Relaxed structures from a DFT study of PCl3 adsorbed on amorphous SiO2 with 4.1 OH per nm²

They can include metastable forms and reference structures, such as a clean host or a free molecule. Learned potentials proposed many of the starting structures, and made any amorphous part.

A slab (Cl3H12O60PSi29), relaxed in r2SCAN+rVV10 with the first 34 atoms held:
105
Lattice="12.0481 0 0 -0.1842 12.0409 0 0 0 32" pbc="T T F"
H 6.495 8.504 5
H 1.397 2.37 5.221
H 5.891 4.253 5.189
H 11.44 11.547 5.236
O 0.269 11.591 5.618
O 0.771 2.226 5.933
O 8.161 3.645 6.092
H 10.633 4.226 6.212
Si 6.606 3.958 6.436
Si 6.571 8.685 6.449
Si 0.771 0.764 6.654
O 7.192 10.182 6.744
H 2.94 4.14 6.884
Si 9.444 3.98 7.027
O 5.941 2.668 7.147
O 7.549 7.546 7.092
O 5.076 8.57 7.086
O 2.237 0.405 7.21
O 6.488 5.182 7.481
O 9.145 0.083 7.704
O 11.695 0.874 7.784
O 9.067 5.368 7.81
O 3.884 10.753 7.875
O 9.703 2.679 7.951
Si 7.654 6.183 7.968
Si 7.948 10.878 8
Si 3.326 0.06 8.346
Si 10.2 1.178 8.301
Si 4.285 9.267 8.312
O 8.806 9.659 8.647
O 2.967 8.441 8.835
O 6.863 11.426 9.101
O 5.329 9.28 9.562
O 2.308 11.819 9.685
Si 3.013 4.293 8.331
O 2.993 5.888 8.466
O 4.47 1.167 8.661
Si 5.367 2.517 8.67
O 4.387 3.753 8.987
O 1.811 3.579 9.154
O 7.322 6.417 9.537
Si 2.845 7.022 9.575
O 6.529 2.625 9.813
O 10.355 1.093 9.901
Si 9.2 9.472 10.213
O 1.405 6.798 10.294
O 10.688 9.993 10.496
O 11.733 3.274 10.55
O 4.136 7.027 10.571
Si 1.301 3.306 10.67
O 9.005 7.958 10.71
Si 7.11 11.489 10.704
O 9.048 3.179 10.771
Si 10.456 2.36 10.915
Si 4.963 8.398 10.909
O 7.971 0.86 11.029
Si 7.616 2.432 11.007
Si 7.66 7.082 10.964
Si 2.017 0.281 11.144
O 8.183 10.36 11.103
O 1.953 1.913 11.222
O 0.342 11.779 11.377
O 6.41 7.995 11.488
O 1.691 4.574 11.639
O 5.869 11.324 11.729
Si 1.178 6.119 11.756
Si 11.435 10.567 11.808
O 3.971 9.248 11.854
O 7.947 6.053 12.17
O 2.776 11.621 12.266
O 10.728 1.822 12.404
O 11.719 6.148 12.372
O 0.242 9.306 12.352
O 7.148 2.753 12.522
O 1.975 7.168 12.729
O 10.375 11.207 12.882
Si 3.38 10.277 12.957
Cl 4.887 4.996 13.312
Si 1.182 8.457 13.369
Si 5.961 11.28 13.381
Si 10.314 0.688 13.47
H 8.026 10.427 13.497
Si 8.238 6.472 13.728
O 9.701 7.204 13.749
O 8.754 0.916 13.804
Si 7.401 1.845 13.875
Si 11.194 6.626 13.856
O 2.29 9.503 13.885
O 7.146 10.265 13.857
O 4.585 10.67 13.94
O 6.236 0.73 13.955
H 7.048 8.363 14.13
O 7.105 7.42 14.356
O 0.157 7.778 14.432
O 8.346 5.128 14.638
O 11.268 0.934 14.752
O 11.095 5.364 14.881
P 4.001 5.945 14.896
H 9.248 4.956 14.957
H 7.553 3.701 15.059
O 7.352 2.752 15.184
Cl 2.362 4.657 15.157
H 11.906 4.929 15.162
H 11.202 0.347 15.507
Cl 5.164 5.303 16.447

A slab (Cl3H12O60PSi29), relaxed in r2SCAN+rVV10 with the first 34 atoms held:
105
Lattice="12.0481 0 0 -0.1842 12.0409 0 0 0 32" pbc="T T F"
H 6.495 8.504 5
H 1.397 2.37 5.221
H 5.891 4.253 5.189
H 11.44 11.547 5.236
O 0.269 11.591 5.618
O 0.771 2.226 5.933
O 8.161 3.645 6.092
H 10.633 4.226 6.212
Si 6.606 3.958 6.436
Si 6.571 8.685 6.449
Si 0.771 0.764 6.654
O 7.192 10.182 6.744
H 2.94 4.14 6.884
Si 9.444 3.98 7.027
O 5.941 2.668 7.147
O 7.549 7.546 7.092
O 5.076 8.57 7.086
O 2.237 0.405 7.21
O 6.488 5.182 7.481
O 9.145 0.083 7.704
O 11.695 0.874 7.784
O 9.067 5.368 7.81
O 3.884 10.753 7.875
O 9.703 2.679 7.951
Si 7.654 6.183 7.968
Si 7.948 10.878 8
Si 3.326 0.06 8.346
Si 10.2 1.178 8.301
Si 4.285 9.267 8.312
O 8.806 9.659 8.647
O 2.967 8.441 8.835
O 6.863 11.426 9.101
O 5.329 9.28 9.562
O 2.308 11.819 9.685
Si 3.01 4.293 8.332
O 2.995 5.889 8.466
O 4.471 1.166 8.66
Si 5.365 2.517 8.669
O 4.384 3.75 8.987
O 1.806 3.585 9.158
O 7.32 6.417 9.536
Si 2.845 7.022 9.576
O 6.529 2.627 9.809
O 10.349 1.088 9.902
Si 9.202 9.472 10.213
O 1.405 6.798 10.293
O 10.692 9.988 10.489
O 11.731 3.263 10.559
O 4.135 7.028 10.572
Si 1.298 3.306 10.673
O 9.003 7.958 10.711
Si 7.11 11.487 10.705
O 9.048 3.175 10.776
Si 10.453 2.349 10.922
Si 4.962 8.4 10.909
O 7.962 0.861 11.037
Si 7.613 2.434 11.006
Si 7.657 7.084 10.962
Si 2.018 0.282 11.144
O 8.188 10.363 11.101
O 1.958 1.915 11.223
O 0.341 11.784 11.369
O 6.409 7.998 11.488
O 1.682 4.574 11.643
O 5.87 11.314 11.729
Si 1.172 6.121 11.755
Si 11.44 10.567 11.799
O 3.969 9.25 11.853
O 7.941 6.052 12.168
O 0.252 9.309 12.341
O 2.775 11.621 12.267
O 10.718 1.806 12.411
O 11.71 6.157 12.365
O 7.137 2.763 12.518
O 1.97 7.166 12.731
O 10.377 11.205 12.867
Si 3.378 10.277 12.958
Cl 4.875 4.975 13.295
Si 1.181 8.462 13.367
Si 5.959 11.28 13.381
Si 10.301 0.665 13.477
H 8.033 10.438 13.543
Si 8.23 6.477 13.723
O 9.693 7.205 13.745
O 8.748 0.937 13.815
Si 11.189 6.637 13.85
O 6.228 0.735 13.944
Si 7.388 1.855 13.869
O 2.293 9.5 13.887
O 7.141 10.268 13.869
O 4.583 10.671 13.94
H 7.04 8.368 14.131
O 7.094 7.423 14.35
O 0.151 7.786 14.427
O 8.339 5.134 14.637
O 11.224 0.743 14.801
O 11.113 5.373 14.88
P 4.002 5.933 14.879
H 9.233 4.978 14.981
H 7.527 3.713 15.05
Cl 2.35 4.655 15.144
O 7.34 2.763 15.179
H 11.947 5.048 15.234
H 10.977 1.353 15.496
Cl 5.163 5.281 16.426

A slab (Cl3H12O60PSi29), relaxed in r2SCAN+rVV10 with the first 34 atoms held:
105
Lattice="12.0481 0 0 -0.1842 12.0409 0 0 0 32" pbc="T T F"
H 6.495 8.504 5
H 1.397 2.37 5.221
H 5.891 4.253 5.189
H 11.44 11.547 5.236
O 0.269 11.591 5.618
O 0.771 2.226 5.933
O 8.161 3.645 6.092
H 10.633 4.226 6.212
Si 6.606 3.958 6.436
Si 6.571 8.685 6.449
Si 0.771 0.764 6.654
O 7.192 10.182 6.744
H 2.94 4.14 6.884
Si 9.444 3.98 7.027
O 5.941 2.668 7.147
O 7.549 7.546 7.092
O 5.076 8.57 7.086
O 2.237 0.405 7.21
O 6.488 5.182 7.481
O 9.145 0.083 7.704
O 11.695 0.874 7.784
O 9.067 5.368 7.81
O 3.884 10.753 7.875
O 9.703 2.679 7.951
Si 7.654 6.183 7.968
Si 7.948 10.878 8
Si 3.326 0.06 8.346
Si 10.2 1.178 8.301
Si 4.285 9.267 8.312
O 8.806 9.659 8.647
O 2.967 8.441 8.835
O 6.863 11.426 9.101
O 5.329 9.28 9.562
O 2.308 11.819 9.685
Si 3.016 4.292 8.328
O 3.01 5.888 8.459
O 4.471 1.164 8.659
Si 5.366 2.514 8.669
O 4.385 3.748 8.989
O 1.807 3.581 9.142
O 7.321 6.419 9.536
Si 2.847 7.02 9.568
O 6.528 2.62 9.808
O 10.349 1.094 9.902
Si 9.193 9.473 10.217
O 1.396 6.796 10.261
O 11.728 3.276 10.537
O 10.675 10.002 10.507
O 4.129 7.027 10.576
Si 1.296 3.31 10.657
O 8.998 7.96 10.718
Si 7.103 11.491 10.704
O 9.041 3.182 10.765
Si 10.451 2.367 10.908
Si 4.957 8.399 10.91
O 7.965 0.86 11.04
Si 7.611 2.434 11.006
Si 7.654 7.08 10.967
Si 2.008 0.284 11.141
O 8.171 10.358 11.105
O 1.949 1.918 11.213
O 0.329 11.792 11.372
O 6.402 7.989 11.494
O 1.686 4.583 11.616
Si 1.171 6.128 11.727
O 5.857 11.323 11.721
O 3.965 9.257 11.848
Si 11.419 10.586 11.817
O 7.94 6.043 12.168
O 11.71 6.143 12.339
O 2.759 11.621 12.268
O 10.72 1.844 12.403
O 0.22 9.329 12.373
O 7.136 2.764 12.516
O 1.957 7.184 12.693
O 10.357 11.238 12.883
Si 3.366 10.275 12.956
Si 1.168 8.456 13.363
Si 5.948 11.278 13.373
Si 10.299 0.717 13.474
Cl 4.447 4.597 13.488
H 8.002 10.393 13.458
Si 8.247 6.432 13.731
O 8.746 0.964 13.83
Si 11.206 6.59 13.839
O 9.709 7.161 13.765
O 6.22 0.732 13.939
Si 7.371 1.861 13.873
O 2.281 9.495 13.884
O 7.131 10.265 13.852
O 4.569 10.677 13.937
H 7.013 8.29 14.145
O 7.114 7.357 14.386
O 0.151 7.755 14.419
O 8.373 5.072 14.616
O 11.267 0.97 14.748
Cl 1.868 3.128 14.675
O 11.146 5.298 14.829
H 11.915 4.724 14.925
H 9.283 4.894 14.909
H 7.532 3.7 15.07
O 7.247 2.77 15.179
P 3.606 4.107 15.286
H 11.168 0.427 15.532
Cl 2.792 5.916 15.843
